Relaxed structures from a DFT study of Mo on S's site beside a vacancy of S across the layer in free-standing monolayer 2H-MoS2

They can include metastable forms and reference structures, such as a clean host or a free molecule. Learned potentials proposed many of the starting structures, and made any amorphous part.

A slab (Mo37S70, charge +1, net moment 5 μB), relaxed in r2SCAN+rVV10:
107
Lattice="19.0338 0 0 -9.5169 16.4837 0 0 0 19" pbc="T T F"
S 3.076 1.84 7.532
S 6.317 1.839 7.548
S 15.958 1.84 7.535
S -1.547 4.489 7.534
S 1.546 4.49 7.531
S 4.746 4.571 7.545
S 7.927 4.577 7.548
S 11.108 4.577 7.549
S 14.288 4.57 7.548
S -3.165 7.296 7.549
S 0 7.296 7.549
S 3.165 7.297 7.547
S 6.342 7.323 7.548
S 9.517 7.326 7.548
S 12.693 7.322 7.549
S -1.588 10.061 7.55
S 1.589 10.062 7.55
S 7.932 10.078 7.549
S 11.102 10.077 7.549
S -6.366 12.84 7.549
S -3.183 12.823 7.55
S 6.366 12.841 7.55
S 9.517 12.835 7.547
S -7.987 15.646 7.533
S -4.783 15.582 7.549
S -1.594 15.575 7.55
S 7.986 15.646 7.534
S 9.517 1.836 7.552
S 12.718 1.839 7.55
S -4.763 10.07 7.551
S 4.763 10.071 7.551
S 0 12.82 7.55
S 3.183 12.824 7.551
S 1.595 15.575 7.551
S 4.784 15.582 7.552
Mo 3.122 0.029 9.094
Mo 6.325 0.01 9.102
Mo 9.517 0.004 9.104
Mo 12.709 0.01 9.104
Mo 15.913 0.029 9.097
Mo 0 0.152 9.07
Mo -1.455 2.67 9.073
Mo 1.454 2.67 9.07
Mo 4.715 2.75 9.099
Mo 7.917 2.748 9.104
Mo 11.117 2.748 9.105
Mo 14.319 2.749 9.102
Mo 0 5.433 9.095
Mo 3.153 5.455 9.099
Mo 6.337 5.49 9.103
Mo 9.517 5.493 9.104
Mo 12.697 5.489 9.105
Mo 15.881 5.455 9.101
Mo -4.752 8.229 9.105
Mo -1.585 8.219 9.102
Mo 1.585 8.219 9.101
Mo 4.753 8.229 9.104
Mo 7.93 8.242 9.104
Mo 11.104 8.242 9.105
Mo -6.352 11 9.105
Mo -3.176 10.986 9.103
Mo 0 10.981 9.102
Mo 3.176 10.986 9.104
Mo 6.352 11 9.105
Mo 9.517 10.998 9.105
Mo -4.777 13.748 9.102
Mo -1.592 13.74 9.102
Mo 1.592 13.74 9.103
Mo 4.777 13.748 9.103
Mo 7.955 13.773 9.101
Mo 11.079 13.773 9.101
S 3.047 1.843 10.649
S 1.535 4.463 10.649
S 0 7.288 10.649
S -4.79 15.586 10.649
S 6.313 1.838 10.656
S 9.516 1.835 10.657
S 12.72 1.838 10.658
S 15.986 1.844 10.652
S -1.535 4.464 10.651
S 4.744 4.57 10.655
S 7.926 4.577 10.659
S 11.107 4.577 10.66
S 14.29 4.57 10.657
S -3.162 7.295 10.657
S 3.163 7.294 10.655
S 6.341 7.322 10.659
S 9.517 7.326 10.66
S 12.693 7.322 10.66
S -4.762 10.071 10.657
S -1.587 10.061 10.655
S 1.587 10.061 10.655
S 4.762 10.07 10.657
S 7.932 10.078 10.66
S 11.102 10.078 10.66
S -6.366 12.844 10.657
S -3.183 12.825 10.655
S 0 12.82 10.655
S 3.183 12.824 10.656
S 6.367 12.844 10.658
S 9.517 12.837 10.657
S -1.596 15.575 10.655
S 1.595 15.574 10.656
S 4.79 15.586 10.651
S -8.004 15.671 10.65
S 8.006 15.67 10.651
Mo 0.014 1.815 11.469

A slab (Mo37S70, charge +2), relaxed in HSE06:
107
Lattice="18.902 0 0 -9.451 16.3696 0 0 0 19" pbc="T T F"
S 1.529 4.593 7.837
S 7.813 15.477 7.838
S 3.122 1.806 7.886
S 6.283 1.838 7.944
S 9.461 1.827 7.95
S 4.739 4.544 7.901
S 7.895 4.541 7.928
S 11.055 4.538 7.945
S -0.019 7.275 7.931
S 3.149 7.289 7.899
S 6.312 7.274 7.907
S 9.472 7.263 7.925
S 12.623 7.255 7.945
S -4.728 9.99 7.95
S -1.594 10.004 7.943
S 1.558 10.013 7.921
S 4.72 10.007 7.906
S 7.883 9.994 7.907
S 11.041 9.99 7.928
S -6.326 12.737 7.944
S -0.022 12.745 7.941
S 3.134 12.742 7.921
S 6.288 12.726 7.899
S 9.46 12.722 7.901
S -7.879 15.49 7.886
S 1.565 15.476 7.943
S 4.716 15.476 7.931
S 12.647 1.831 7.953
S 15.886 1.827 7.966
S -1.514 4.426 7.967
S 14.215 4.525 7.958
S -3.138 7.23 7.953
S -3.176 12.742 7.953
S -4.754 15.476 7.96
S -1.597 15.477 7.953
Mo 1.562 2.791 9.359
Mo 3.155 5.455 9.43
Mo 7.88 13.638 9.43
Mo 9.39 16.349 9.359
Mo 3.099 0.029 9.491
Mo 6.27 0.021 9.499
Mo 9.442 0.011 9.497
Mo 12.607 0.007 9.489
Mo 15.775 0.009 9.47
Mo -1.396 2.624 9.549
Mo 7.872 2.737 9.491
Mo 11.051 2.729 9.498
Mo 14.244 2.719 9.507
Mo 4.684 2.752 9.468
Mo -3.108 5.403 9.507
Mo 0.004 5.432 9.47
Mo 12.627 5.441 9.5
Mo 6.307 5.459 9.461
Mo 9.466 5.452 9.482
Mo -4.714 8.163 9.498
Mo -1.579 8.176 9.489
Mo 1.574 8.184 9.461
Mo 4.728 8.185 9.451
Mo 7.885 8.179 9.461
Mo 11.037 8.174 9.483
Mo -3.164 10.915 9.497
Mo -0.011 10.917 9.482
Mo 3.146 10.915 9.462
Mo 6.302 10.91 9.451
Mo 9.452 10.906 9.461
Mo 12.592 10.912 9.491
Mo 1.566 13.649 9.482
Mo 4.725 13.642 9.461
Mo -4.759 13.657 9.499
Mo -1.597 13.654 9.496
Mo 10.985 13.665 9.468
S 9.455 1.83 11.041
S 12.638 1.818 11.045
S 6.266 1.851 11.031
S 1.571 4.511 10.98
S 11.039 4.545 11.043
S 4.718 4.572 10.999
S 7.877 4.559 11.028
S -3.131 7.243 11.045
S 0.009 7.269 11.015
S 3.156 7.266 10.995
S 6.303 7.28 11.005
S 9.453 7.274 11.024
S 12.609 7.265 11.043
S -4.733 9.994 11.041
S -1.58 10.003 11.037
S 1.577 10.002 11.015
S 4.728 10.002 11.002
S 7.873 9.999 11.005
S 11.016 9.996 11.028
S -6.346 12.746 11.031
S -3.174 12.74 11.043
S -0.009 12.737 11.033
S 3.153 12.73 11.015
S 6.311 12.732 10.995
S 9.425 12.726 10.999
S -4.762 15.481 11.038
S -1.594 15.476 11.043
S 1.573 15.465 11.037
S 4.735 15.455 11.015
S 7.905 15.482 10.98
S 3.018 1.836 11.081
S 15.873 1.796 11.064
S -1.495 4.453 11.064
S 14.209 4.528 11.053
S -7.956 15.565 11.081
Mo 0.55 1.501 11.163

A slab (Mo37S70, charge +1, net moment 1 μB), relaxed in HSE06:
107
Lattice="18.902 0 0 -9.451 16.3696 0 0 0 19" pbc="T T F"
S 3.115 1.816 7.948
S 4.739 4.545 7.935
S 1.536 4.625 7.855
S 3.149 7.304 7.922
S 6.315 7.274 7.932
S 1.552 10.021 7.948
S 4.714 10.01 7.928
S 7.884 9.992 7.932
S 3.124 12.743 7.949
S 6.275 12.718 7.923
S 9.459 12.721 7.936
S -7.893 15.493 7.949
S 7.789 15.455 7.857
S 6.283 1.835 7.983
S 9.463 1.825 7.985
S 12.652 1.826 7.991
S 15.896 1.811 8.013
S -1.497 4.425 8.013
S 7.899 4.538 7.959
S 11.063 4.533 7.979
S 14.229 4.517 7.997
S -3.132 7.227 7.99
S 12.631 7.25 7.979
S -0.019 7.286 7.962
S 9.479 7.259 7.954
S -4.726 9.99 7.985
S -1.597 10.008 7.978
S 11.045 9.988 7.96
S -6.324 12.74 7.983
S -3.181 12.746 7.992
S -0.03 12.749 7.975
S -4.759 15.479 8.004
S -1.602 15.479 7.992
S 1.56 15.476 7.978
S 4.706 15.47 7.963
Mo 1.566 2.849 9.426
Mo 9.342 16.319 9.429
Mo 3.103 0.028 9.54
Mo 6.269 0.022 9.54
Mo 9.439 0.01 9.532
Mo 12.602 0.001 9.525
Mo 7.874 2.736 9.524
Mo 11.054 2.725 9.532
Mo 14.25 2.709 9.545
Mo 4.693 2.758 9.51
Mo -3.098 5.402 9.545
Mo 9.471 5.449 9.512
Mo 12.636 5.436 9.534
Mo 0.023 5.456 9.506
Mo 3.159 5.481 9.455
Mo 6.311 5.462 9.488
Mo -4.709 8.161 9.532
Mo -1.576 8.183 9.524
Mo 1.575 8.197 9.489
Mo 4.73 8.192 9.474
Mo 7.887 8.178 9.485
Mo 11.042 8.17 9.512
Mo -3.165 10.917 9.532
Mo -0.014 10.922 9.515
Mo 3.141 10.918 9.488
Mo 6.296 10.905 9.474
Mo 9.451 10.901 9.488
Mo 12.593 10.91 9.525
Mo 1.56 13.649 9.515
Mo 4.714 13.635 9.49
Mo 7.859 13.622 9.457
Mo -4.761 13.657 9.541
Mo -1.6 13.655 9.533
Mo 10.983 13.655 9.511
Mo 6.312 16.349 9.507
Mo -1.396 2.624 9.604
S 1.596 4.567 11.028
S 4.721 4.587 11.028
S 3.161 7.285 11.021
S 6.304 7.284 11.028
S 1.577 10.009 11.045
S 4.725 10.003 11.026
S 7.87 9.996 11.028
S 3.146 12.727 11.046
S 6.297 12.717 11.022
S 9.415 12.716 11.029
S 7.868 15.433 11.029
Mo 0.525 1.518 11.145
S 9.457 1.83 11.075
S 12.641 1.813 11.079
S 15.871 1.777 11.105
S 3.042 1.852 11.106
S 6.271 1.855 11.07
S -1.479 4.464 11.105
S 11.044 4.543 11.074
S 14.22 4.522 11.087
S 7.879 4.562 11.056
S -3.125 7.244 11.079
S 0.015 7.286 11.052
S 9.455 7.273 11.05
S 12.613 7.261 11.074
S -4.732 9.992 11.075
S -1.58 10.008 11.071
S 11.015 9.993 11.056
S -6.347 12.739 11.071
S -3.175 12.74 11.081
S -0.012 12.738 11.067
S 4.723 15.441 11.052
S -7.959 15.539 11.106
S -4.761 15.481 11.083
S -1.595 15.477 11.081
S 1.569 15.462 11.071

A slab (Mo37S70), relaxed in HSE06:
107
Lattice="18.902 0 0 -9.451 16.3696 0 0 0 19" pbc="T T F"
S 1.543 4.65 7.867
S 3.149 7.317 7.939
S 6.317 7.274 7.948
S 4.709 10.012 7.943
S 7.886 9.991 7.948
S 6.263 12.711 7.939
S 7.766 15.436 7.865
S 3.097 1.828 8.012
S 6.279 1.833 8.014
S 9.465 1.823 8.01
S 12.661 1.819 8.016
S 4.74 4.546 7.961
S 7.904 4.535 7.981
S 11.074 4.528 8.001
S 14.248 4.506 8.025
S -3.121 7.222 8.017
S 12.642 7.243 8.002
S -0.016 7.296 7.984
S 9.486 7.255 7.973
S -4.723 9.99 8.011
S -1.6 10.013 8.003
S 1.546 10.028 7.967
S 11.051 9.986 7.981
S -6.325 12.745 8.014
S 3.113 12.743 7.967
S 9.458 12.722 7.961
S -3.188 12.752 8.022
S -0.039 12.753 7.999
S -7.912 15.506 8.013
S -4.773 15.488 8.044
S -1.611 15.482 8.022
S 1.554 15.475 8.002
S 4.697 15.462 7.983
S 15.914 1.792 8.051
S -1.471 4.416 8.052
Mo 7.877 2.736 9.549
Mo 4.699 2.767 9.544
Mo 1.557 2.908 9.487
Mo 9.479 5.447 9.531
Mo 0.049 5.482 9.538
Mo 3.163 5.503 9.476
Mo 6.316 5.466 9.506
Mo -1.571 8.188 9.549
Mo 1.576 8.21 9.51
Mo 4.732 8.199 9.489
Mo 7.891 8.176 9.5
Mo 11.049 8.166 9.531
Mo -0.018 10.928 9.537
Mo 3.136 10.92 9.506
Mo 6.291 10.9 9.489
Mo 9.451 10.896 9.507
Mo 12.595 10.909 9.549
Mo 1.553 13.648 9.537
Mo 4.702 13.627 9.51
Mo 7.84 13.607 9.476
Mo 10.978 13.648 9.544
Mo 6.3 16.313 9.538
Mo 9.279 16.298 9.487
Mo 3.147 16.363 9.549
Mo 3.104 0.03 9.595
Mo 6.266 0.024 9.575
Mo 9.436 0.01 9.558
Mo -1.386 2.616 9.646
Mo 11.061 2.721 9.555
Mo 14.26 2.698 9.571
Mo -3.082 5.398 9.571
Mo 12.648 5.43 9.556
Mo -4.702 8.159 9.555
Mo -3.166 10.92 9.558
Mo -4.764 13.661 9.575
Mo -1.605 13.658 9.562
S 3.166 7.303 11.041
S 6.308 7.288 11.043
S 4.723 10.005 11.042
S 7.868 9.992 11.043
S 6.283 12.703 11.041
S 9.403 12.705 11.05
Mo 0.532 1.508 11.116
S 9.461 1.831 11.098
S 12.646 1.807 11.102
S 15.877 1.758 11.134
S 3.054 1.879 11.128
S 6.277 1.861 11.101
S -1.46 4.466 11.135
S 11.053 4.54 11.094
S 14.234 4.513 11.109
S 1.614 4.619 11.074
S 4.727 4.602 11.05
S 7.885 4.565 11.075
S -3.117 7.241 11.103
S 0.022 7.306 11.083
S 9.459 7.271 11.067
S 12.62 7.256 11.094
S -4.732 9.99 11.099
S -1.58 10.012 11.095
S 1.575 10.017 11.067
S 11.015 9.988 11.075
S -6.35 12.734 11.101
S -3.177 12.741 11.11
S -0.016 12.74 11.093
S 3.137 12.723 11.067
S 4.707 15.424 11.083
S 7.829 15.39 11.074
S -7.977 15.52 11.127
S -4.759 15.48 11.127
S -1.596 15.478 11.11
S 1.564 15.459 11.095

A slab (Mo37S70, charge -1, net moment 1 μB), relaxed in r2SCAN+rVV10:
107
Lattice="19.0338 0 0 -9.5169 16.4837 0 0 0 19" pbc="T T F"
S 1.55 4.663 7.843
S 7.825 15.556 7.84
S 4.762 4.575 7.931
S 7.95 4.569 7.949
S 6.355 7.325 7.924
S 9.543 7.313 7.944
S 3.168 7.36 7.912
S 1.562 10.091 7.938
S 4.743 10.08 7.921
S 7.937 10.068 7.924
S 11.12 10.065 7.95
S 3.14 12.827 7.938
S 6.308 12.805 7.912
S 9.521 12.826 7.933
S 4.728 15.566 7.95
S 3.109 1.845 7.959
S 6.326 1.838 7.969
S 9.527 1.833 7.971
S 12.738 1.828 7.975
S 16.002 1.8 7.996
S -1.49 4.457 8
S 14.337 4.543 7.982
S 11.142 4.563 7.965
S -3.146 7.279 7.976
S -0.014 7.341 7.951
S 12.722 7.301 7.965
S -4.757 10.064 7.972
S -1.604 10.077 7.966
S -6.366 12.84 7.971
S -3.197 12.83 7.978
S -0.029 12.833 7.962
S -7.981 15.634 7.967
S -4.778 15.58 7.979
S -1.607 15.58 7.976
S 1.57 15.576 7.965
Mo 3.165 0.014 9.538
Mo 6.324 0.013 9.533
Mo 9.508 0.004 9.526
Mo 11.131 2.739 9.523
Mo 14.346 2.719 9.533
Mo 4.731 2.767 9.508
Mo 7.928 2.75 9.517
Mo 1.564 2.896 9.461
Mo -3.111 5.44 9.535
Mo 0.041 5.512 9.51
Mo 3.171 5.534 9.457
Mo 6.352 5.5 9.485
Mo 9.538 5.486 9.505
Mo 12.729 5.471 9.524
Mo -4.738 8.22 9.524
Mo -1.583 8.242 9.52
Mo 7.94 8.238 9.482
Mo 11.121 8.23 9.506
Mo 1.585 8.261 9.49
Mo 4.759 8.252 9.474
Mo -3.182 10.992 9.526
Mo -0.014 10.998 9.512
Mo 3.158 10.993 9.488
Mo 6.334 10.982 9.474
Mo 9.515 10.985 9.486
Mo 12.683 10.994 9.518
Mo -4.782 13.75 9.534
Mo -1.607 13.746 9.528
Mo 1.567 13.739 9.512
Mo 4.735 13.723 9.49
Mo 7.89 13.718 9.457
Mo 11.067 13.763 9.509
Mo 6.336 16.435 9.51
Mo 9.352 16.439 9.461
Mo 3.167 16.476 9.52
Mo -1.422 2.638 9.599
S 4.75 4.612 11.03
S 3.181 7.345 11.032
S 6.347 7.334 11.033
S 4.754 10.074 11.034
S 7.925 10.07 11.033
S 6.328 12.802 11.033
S 9.482 12.818 11.03
S 9.522 1.839 11.074
S 12.728 1.821 11.078
S 15.976 1.784 11.106
S 3.054 1.879 11.086
S 6.317 1.859 11.072
S -1.484 4.489 11.107
S 14.328 4.547 11.081
S 1.609 4.622 11.054
S 7.933 4.59 11.055
S 11.125 4.572 11.071
S -3.144 7.291 11.079
S 0.017 7.346 11.065
S 9.523 7.324 11.05
S 12.706 7.31 11.071
S -4.765 10.065 11.074
S -1.59 10.077 11.075
S 1.585 10.081 11.054
S 11.093 10.069 11.056
S -6.387 12.838 11.073
S -3.192 12.825 11.083
S -0.013 12.824 11.073
S 3.159 12.812 11.054
S 4.739 15.538 11.066
S 7.892 15.524 11.055
S -4.775 15.579 11.095
S -1.6 15.58 11.083
S 1.576 15.565 11.075
S -8.035 15.669 11.087
Mo 0.423 1.578 11.16

A slab (Mo37S70, charge -1, net moment 3 μB), relaxed in r2SCAN+rVV10:
107
Lattice="19.0338 0 0 -9.5169 16.4837 0 0 0 19" pbc="T T F"
S 3.113 1.811 7.716
S 15.92 1.811 7.717
S -1.541 4.536 7.718
S 1.539 4.536 7.718
S 9.516 12.835 7.75
S -7.944 15.628 7.716
S 7.943 15.628 7.716
S 6.326 1.831 7.759
S 9.517 1.83 7.769
S 12.707 1.831 7.759
S 4.745 4.571 7.75
S 7.926 4.574 7.764
S 11.107 4.574 7.764
S 14.288 4.571 7.75
S -3.163 7.309 7.761
S -0.001 7.32 7.756
S 3.163 7.309 7.76
S 6.338 7.324 7.765
S 9.516 7.325 7.766
S 12.695 7.324 7.765
S -4.758 10.073 7.77
S -1.586 10.07 7.771
S 1.585 10.07 7.771
S 4.757 10.073 7.769
S 7.929 10.079 7.764
S 11.104 10.078 7.764
S -6.354 12.836 7.759
S -3.174 12.82 7.77
S 0 12.819 7.773
S 3.173 12.821 7.77
S 6.353 12.836 7.759
S -4.762 15.569 7.754
S -1.588 15.568 7.77
S 1.587 15.568 7.77
S 4.762 15.569 7.754
Mo 0 0.105 9.249
Mo 1.494 2.692 9.249
Mo 3.146 0.014 9.291
Mo 6.332 0.002 9.315
Mo 9.516 0 9.324
Mo 12.701 0.002 9.316
Mo 15.887 0.014 9.292
Mo -1.494 2.692 9.25
Mo 4.719 2.744 9.297
Mo 7.919 2.743 9.319
Mo 11.114 2.743 9.319
Mo 14.314 2.744 9.298
Mo -3.151 5.461 9.299
Mo -0.001 5.463 9.294
Mo 3.15 5.461 9.299
Mo 6.332 5.487 9.314
Mo 9.516 5.491 9.319
Mo 12.7 5.487 9.314
Mo -4.75 8.232 9.32
Mo -1.583 8.229 9.317
Mo 1.582 8.229 9.317
Mo 4.749 8.232 9.319
Mo 7.927 8.243 9.319
Mo 11.105 8.243 9.319
Mo -6.348 11 9.319
Mo -3.173 10.988 9.325
Mo -0.001 10.985 9.327
Mo 3.172 10.988 9.325
Mo 6.347 11 9.319
Mo 9.516 11.002 9.314
Mo -4.768 13.744 9.315
Mo -1.589 13.737 9.326
Mo 1.588 13.737 9.326
Mo 4.767 13.745 9.315
Mo -7.949 13.771 9.297
Mo 7.948 13.771 9.297
S 3.034 1.841 10.844
S 15.999 1.841 10.845
S -1.526 4.452 10.846
S 1.525 4.451 10.846
S -8.01 15.683 10.844
S 8.009 15.683 10.844
S 6.307 1.836 10.864
S 9.516 1.834 10.874
S 12.726 1.836 10.864
S 4.731 4.562 10.857
S 7.921 4.575 10.871
S 11.112 4.575 10.871
S 14.301 4.562 10.858
S -3.159 7.29 10.866
S 0 7.294 10.862
S 3.158 7.29 10.865
S 6.337 7.319 10.871
S 9.516 7.325 10.873
S 12.696 7.319 10.871
S -4.762 10.071 10.874
S -1.588 10.062 10.877
S 1.587 10.062 10.877
S 4.761 10.071 10.874
S 7.932 10.082 10.871
S 11.101 10.082 10.871
S -6.369 12.85 10.864
S -3.183 12.824 10.876
S -0.001 12.82 10.881
S 3.182 12.824 10.876
S 6.368 12.85 10.864
S 9.516 12.851 10.856
S -4.785 15.583 10.86
S -1.595 15.573 10.876
S 1.594 15.574 10.876
S 4.784 15.582 10.861
Mo 0.003 1.826 11.284

A slab (Mo37S70, charge -1, net moment 3 μB), relaxed in HSE06:
107
Lattice="18.902 0 0 -9.451 16.3696 0 0 0 19" pbc="T T F"
S 3.091 1.8 7.7
S 6.281 1.819 7.733
S 9.451 1.818 7.74
S 12.62 1.819 7.733
S 15.811 1.8 7.7
S -1.53 4.505 7.7
S 1.529 4.505 7.7
S 4.712 4.54 7.725
S 7.871 4.543 7.735
S 11.03 4.543 7.735
S 14.189 4.539 7.725
S -3.141 7.259 7.733
S 0 7.267 7.732
S 3.14 7.259 7.733
S 6.295 7.274 7.735
S 9.451 7.275 7.736
S 12.607 7.274 7.735
S -4.725 10.004 7.74
S -1.575 10.001 7.741
S 1.574 10.001 7.741
S 4.724 10.004 7.74
S 7.874 10.009 7.735
S 11.027 10.009 7.735
S -6.311 12.748 7.733
S -3.153 12.733 7.741
S 0 12.732 7.744
S 3.152 12.733 7.741
S 6.31 12.748 7.733
S 9.451 12.747 7.724
S -7.889 15.521 7.7
S -4.733 15.464 7.731
S -1.578 15.461 7.741
S 1.577 15.461 7.741
S 4.732 15.464 7.732
S 7.889 15.521 7.7
Mo 0 0.1 9.229
Mo -1.489 2.678 9.229
Mo 1.488 2.678 9.228
Mo 3.125 0.014 9.265
Mo 6.289 0.003 9.281
Mo 9.451 0.001 9.287
Mo 12.612 0.003 9.281
Mo 15.776 0.014 9.266
Mo 4.69 2.727 9.266
Mo 7.865 2.725 9.282
Mo 11.037 2.725 9.282
Mo 14.211 2.727 9.266
Mo -3.132 5.426 9.267
Mo -0.001 5.428 9.266
Mo 3.132 5.427 9.266
Mo 6.29 5.451 9.277
Mo 9.451 5.454 9.281
Mo 12.611 5.451 9.277
Mo -4.718 8.177 9.282
Mo -1.573 8.174 9.281
Mo 1.572 8.174 9.281
Mo 4.717 8.177 9.282
Mo 7.873 8.186 9.281
Mo 11.028 8.186 9.281
Mo -6.304 10.924 9.282
Mo -3.151 10.913 9.287
Mo 0 10.91 9.289
Mo 3.151 10.913 9.287
Mo 6.303 10.924 9.282
Mo 9.451 10.925 9.277
Mo -4.734 13.649 9.281
Mo -1.578 13.643 9.289
Mo 1.577 13.643 9.289
Mo 4.733 13.649 9.281
Mo -7.893 13.672 9.266
Mo 7.892 13.672 9.266
S 3.028 1.832 10.807
S 6.268 1.824 10.822
S 9.451 1.822 10.828
S 12.633 1.825 10.822
S 15.873 1.832 10.807
S -1.526 4.435 10.807
S 1.525 4.434 10.807
S 4.703 4.534 10.815
S 7.868 4.545 10.826
S 11.033 4.545 10.826
S 14.198 4.534 10.815
S -3.14 7.244 10.822
S 3.139 7.244 10.822
S 0 7.25 10.821
S 6.295 7.27 10.826
S 9.451 7.275 10.826
S 12.607 7.27 10.826
S -4.729 10.002 10.828
S -1.577 9.995 10.832
S 1.576 9.995 10.832
S 4.728 10.002 10.828
S 7.877 10.011 10.826
S 11.024 10.011 10.826
S -3.159 12.735 10.832
S 0 12.732 10.835
S 3.158 12.735 10.832
S -6.322 12.757 10.822
S 6.322 12.757 10.822
S 9.451 12.757 10.815
S -4.748 15.473 10.82
S -1.583 15.466 10.832
S 1.582 15.466 10.832
S 4.747 15.473 10.821
S -7.949 15.559 10.807
S 7.948 15.559 10.807
Mo 0.002 1.818 11.3

A slab (Mo37S70, charge -2), relaxed in r2SCAN+rVV10:
107
Lattice="19.0338 0 0 -9.5169 16.4837 0 0 0 19" pbc="T T F"
S 3.208 1.784 7.893
S -1.562 4.63 7.895
S 7.934 4.571 7.949
S 9.518 7.326 7.947
S 7.925 10.075 7.949
S 7.872 15.561 7.89
S 6.379 1.814 7.953
S 9.552 1.821 7.963
S 12.748 1.823 7.973
S 16.004 1.803 8.008
S 1.492 4.469 8.007
S 4.731 4.57 7.959
S 11.119 4.567 7.953
S 14.298 4.557 7.96
S -0.008 7.343 7.973
S 3.137 7.279 7.973
S 6.329 7.318 7.953
S 12.696 7.331 7.95
S -3.173 7.362 7.955
S 4.734 10.048 7.963
S -4.767 10.107 7.965
S -1.59 10.09 7.972
S 1.575 10.063 7.978
S 11.106 10.091 7.954
S -3.174 12.834 7.979
S 0 12.82 7.977
S 3.159 12.807 7.97
S 6.314 12.8 7.952
S 9.526 12.849 7.959
S -6.366 12.875 7.974
S -4.737 15.565 7.973
S -1.568 15.562 7.971
S 1.6 15.561 7.977
S 4.747 15.55 7.971
S -7.976 15.705 8.007
Mo 3.244 0.041 9.543
Mo 18.864 -0.001 9.544
Mo 1.673 2.601 9.547
Mo 4.789 2.734 9.496
Mo 7.956 2.741 9.509
Mo 11.14 2.74 9.516
Mo 14.337 2.734 9.525
Mo -1.5 2.89 9.55
Mo 3.132 5.447 9.525
Mo -3.174 5.524 9.498
Mo -0.07 5.534 9.543
Mo 6.339 5.485 9.502
Mo 9.523 5.491 9.501
Mo 12.701 5.492 9.503
Mo 1.575 8.233 9.534
Mo 4.736 8.213 9.516
Mo 7.926 8.238 9.501
Mo 11.104 8.248 9.501
Mo -4.765 8.265 9.51
Mo -1.59 8.265 9.527
Mo -6.357 11.023 9.517
Mo -3.176 11.004 9.528
Mo -0.005 10.992 9.534
Mo 3.161 10.976 9.526
Mo 6.328 10.97 9.508
Mo 9.514 10.999 9.503
Mo -1.58 13.739 9.534
Mo 1.587 13.729 9.533
Mo 4.74 13.719 9.525
Mo 7.906 13.717 9.495
Mo -7.95 13.795 9.526
Mo -4.758 13.75 9.535
Mo 6.345 16.402 9.541
Mo -3.147 16.475 9.527
Mo 0.017 16.479 9.526
Mo 3.185 16.476 9.533
Mo 0.005 1.825 11.11
S 3.227 1.827 11.109
S 6.374 1.835 11.067
S 9.546 1.836 11.07
S 12.741 1.836 11.077
S 16.007 1.829 11.085
S 1.514 4.452 11.085
S -1.607 4.625 11.11
S 4.755 4.562 11.054
S 7.936 4.578 11.055
S 11.116 4.58 11.058
S 14.292 4.581 11.055
S -3.189 7.347 11.068
S 3.153 7.278 11.077
S 6.341 7.313 11.058
S 9.518 7.325 11.052
S 12.687 7.329 11.056
S -0.014 7.353 11.102
S 4.749 10.046 11.069
S -4.776 10.095 11.071
S -1.596 10.087 11.088
S 1.582 10.067 11.087
S 7.929 10.069 11.055
S 11.095 10.083 11.058
S -3.174 12.828 11.088
S 0.001 12.82 11.091
S 3.166 12.803 11.086
S 6.335 12.794 11.066
S 9.505 12.833 11.054
S -6.375 12.862 11.078
S 4.743 15.54 11.1
S 7.9 15.524 11.107
S -4.726 15.567 11.102
S -1.567 15.57 11.087
S 1.595 15.565 11.086
S -8.003 15.696 11.084
